Relaxed structures: P-6m2 TaN(11-20) on Pm-3m TbZn(111)

3 cells of TaN(11-20) on 2 of TbZn(111), with [1-100] along [10-1]; the film is strained by +0.5% and −1.2% in the plane and +0.4% along its normal. The learned potential PET-MAD placed the film on the substrate, for up to three pairs of terminations. DFT then relaxed up to 6 Å on each side of the interface, with the rest of the substrate held and the rest of the film rigid, and the same atoms of each slab alone.

The interface (24 N, 24 Ta, 12 Tb and 12 Zn atoms), relaxed in r2SCAN+rVV10:
72
Lattice="5.0151 0 0 0 8.6865 0 0 0 35.84" pbc="T T F"
Zn 0 2.895 6.572
Zn 2.508 7.238 6.572
Tb 2.508 1.445 7.222
Tb 0.001 5.789 7.222
Zn 2.506 4.341 8.15
Zn 5.013 8.684 8.15
Tb 5.014 2.893 9.321
Tb 2.507 7.236 9.321
Zn 2.509 1.449 10.311
Zn 0.001 5.793 10.311
Tb 0 0 11.343
Tb 2.508 4.343 11.343
Zn 2.503 7.259 12.29
Zn 0.018 2.885 12.489
Tb 2.525 1.516 13.376
Tb 0.013 5.72 13.385
Zn 0.059 0.124 14.225
Zn 2.494 4.278 14.431
Tb 2.566 7.269 15.209
Tb 5.013 2.898 15.63
Zn 0.003 5.956 16.502
Zn 0.036 8.532 16.646
Tb 2.452 1.139 17.413
Tb 2.412 4.779 17.445
Ta 4.994 7.238 19.05
Ta 0.03 1.454 19.128
N 3.432 2.897 19.071
Ta 0.023 4.331 19.136
N 3.471 0.036 19.215
N 3.482 5.759 19.229
Ta 2.572 1.446 20.533
Ta 2.573 4.34 20.541
N 0.896 5.796 20.546
Ta 2.568 7.238 20.485
N 0.892 8.674 20.541
N 0.892 2.895 20.554
Ta 0.062 1.443 22.033
N 3.399 2.893 22.031
Ta 0.062 4.344 22.035
N 3.394 5.794 22.028
Ta 0.061 7.237 22.008
N 3.394 8.68 22.025
Ta 2.569 1.444 23.485
N 0.896 2.893 23.498
Ta 2.569 4.343 23.487
N 0.896 5.793 23.494
Ta 2.568 7.237 23.477
N 0.896 8.681 23.493
Ta 0.058 1.447 24.966
N 3.41 2.893 24.961
Ta 0.058 4.342 24.966
N 3.41 5.788 24.961
Ta 0.058 7.238 24.966
N 3.41 8.683 24.961
Ta 2.565 1.446 26.423
N 0.891 2.892 26.404
Ta 2.565 4.341 26.423
N 0.891 5.788 26.404
Ta 2.565 7.237 26.423
N 0.891 8.683 26.404
Ta 0.069 1.448 27.938
N 3.402 2.892 27.918
Ta 0.069 4.343 27.938
N 3.402 5.788 27.918
Ta 0.069 7.239 27.938
N 3.402 8.683 27.918
N 0.979 2.894 29.226
N 0.979 5.79 29.226
N 0.979 8.685 29.226
Ta 2.448 1.448 29.272
Ta 2.448 4.343 29.272
Ta 2.448 7.239 29.272

The strained slab of P-6m2 TaN(11-20) alone (24 N and 24 Ta atoms), relaxed in r2SCAN+rVV10:
48
Lattice="5.0151 0 0 0 8.6865 0 0 0 24" pbc="T T F"
Ta 4.995 1.453 6.937
Ta 4.995 4.348 6.937
Ta 4.995 7.244 6.937
N 3.547 0.005 7.003
N 3.547 2.9 7.003
N 3.547 5.796 7.003
N 0.932 0.005 8.301
Ta 2.598 1.453 8.297
N 0.932 2.9 8.301
Ta 2.598 4.348 8.297
N 0.932 5.796 8.301
Ta 2.598 7.244 8.297
N 3.413 0.005 9.801
Ta 0.082 1.453 9.795
N 3.413 2.9 9.801
Ta 0.082 4.348 9.795
N 3.413 5.796 9.801
Ta 0.082 7.244 9.795
N 0.913 0.005 11.267
Ta 2.584 1.453 11.258
N 0.913 2.901 11.267
Ta 2.584 4.348 11.258
N 0.913 5.796 11.267
Ta 2.584 7.244 11.258
N 3.426 0.004 12.734
Ta 0.074 1.453 12.739
N 3.426 2.899 12.734
Ta 0.074 4.349 12.739
N 3.426 5.795 12.734
Ta 0.074 7.244 12.739
N 0.908 0.003 14.177
Ta 2.581 1.452 14.196
N 0.908 2.899 14.177
Ta 2.581 4.348 14.196
N 0.908 5.794 14.177
Ta 2.581 7.243 14.196
N 3.418 0.004 15.691
Ta 0.086 1.454 15.711
N 3.418 2.899 15.691
Ta 0.086 4.35 15.711
N 3.418 5.794 15.691
Ta 0.086 7.245 15.711
N 0.995 0.005 16.999
Ta 2.464 1.454 17.046
N 0.995 2.901 16.999
Ta 2.464 4.35 17.046
N 0.995 5.796 16.999
Ta 2.464 7.245 17.046

The interface (24 N, 24 Ta, 12 Tb and 12 Zn atoms), relaxed in r2SCAN+rVV10:
72
Lattice="5.0151 0 0 0 8.6865 0 0 0 36" pbc="T T F"
Tb 2.504 4.341 6.515
Tb 5.012 8.684 6.515
Zn 5.014 2.892 7.403
Zn 2.507 7.236 7.403
Tb 2.51 1.445 8.454
Tb 0.002 5.789 8.454
Zn 0.002 0.001 9.478
Zn 2.51 4.344 9.478
Tb 5.014 2.893 10.529
Tb 2.506 7.237 10.529
Zn 2.508 1.448 11.539
Zn 0 5.791 11.539
Tb 0.014 0.089 12.539
Tb 2.511 4.229 12.619
Zn 2.503 7.203 13.444
Zn 0.023 2.906 13.497
Tb 4.992 5.999 14.489
Tb 2.583 1.153 14.752
Zn 2.526 4.338 15.782
Tb 0.056 2.755 16.345
Zn 0.254 8.403 16.58
Zn 0.45 5.536 17.132
Tb 2.763 7.145 17.564
Zn 2.396 2.25 17.867
Ta 0.189 1.126 19.286
Ta 0.19 4.044 19.349
N 3.701 2.583 19.412
N 3.681 5.528 19.449
Ta 0.236 6.922 19.417
N 3.671 8.32 19.43
Ta 2.768 1.128 20.713
Ta 2.778 4.037 20.738
N 1.106 2.579 20.753
N 1.106 5.468 20.788
Ta 2.781 6.926 20.781
N 1.107 8.39 20.78
Ta 0.267 1.136 22.231
N 3.596 2.583 22.236
Ta 0.266 4.027 22.244
N 3.599 5.468 22.263
Ta 0.268 6.928 22.276
N 3.602 8.381 22.257
Ta 2.773 1.136 23.701
N 1.099 2.58 23.713
Ta 2.772 4.027 23.708
N 1.102 5.472 23.726
Ta 2.774 6.926 23.718
N 1.103 8.38 23.723
Ta 0.263 1.135 25.191
N 3.615 2.581 25.186
Ta 0.263 4.03 25.191
N 3.615 5.476 25.186
Ta 0.263 6.926 25.191
N 3.615 8.372 25.186
Ta 2.77 1.134 26.648
N 1.097 2.58 26.629
Ta 2.77 4.029 26.648
N 1.097 5.476 26.629
Ta 2.77 6.925 26.648
N 1.097 8.371 26.629
N 3.607 2.58 28.143
N 3.607 5.476 28.143
N 3.607 8.371 28.143
Ta 0.274 1.136 28.163
Ta 0.274 4.031 28.163
Ta 0.274 6.927 28.163
Ta 2.653 1.136 29.497
N 1.183 2.582 29.451
Ta 2.653 4.031 29.497
N 1.183 5.478 29.451
Ta 2.653 6.927 29.497
N 1.183 8.373 29.451
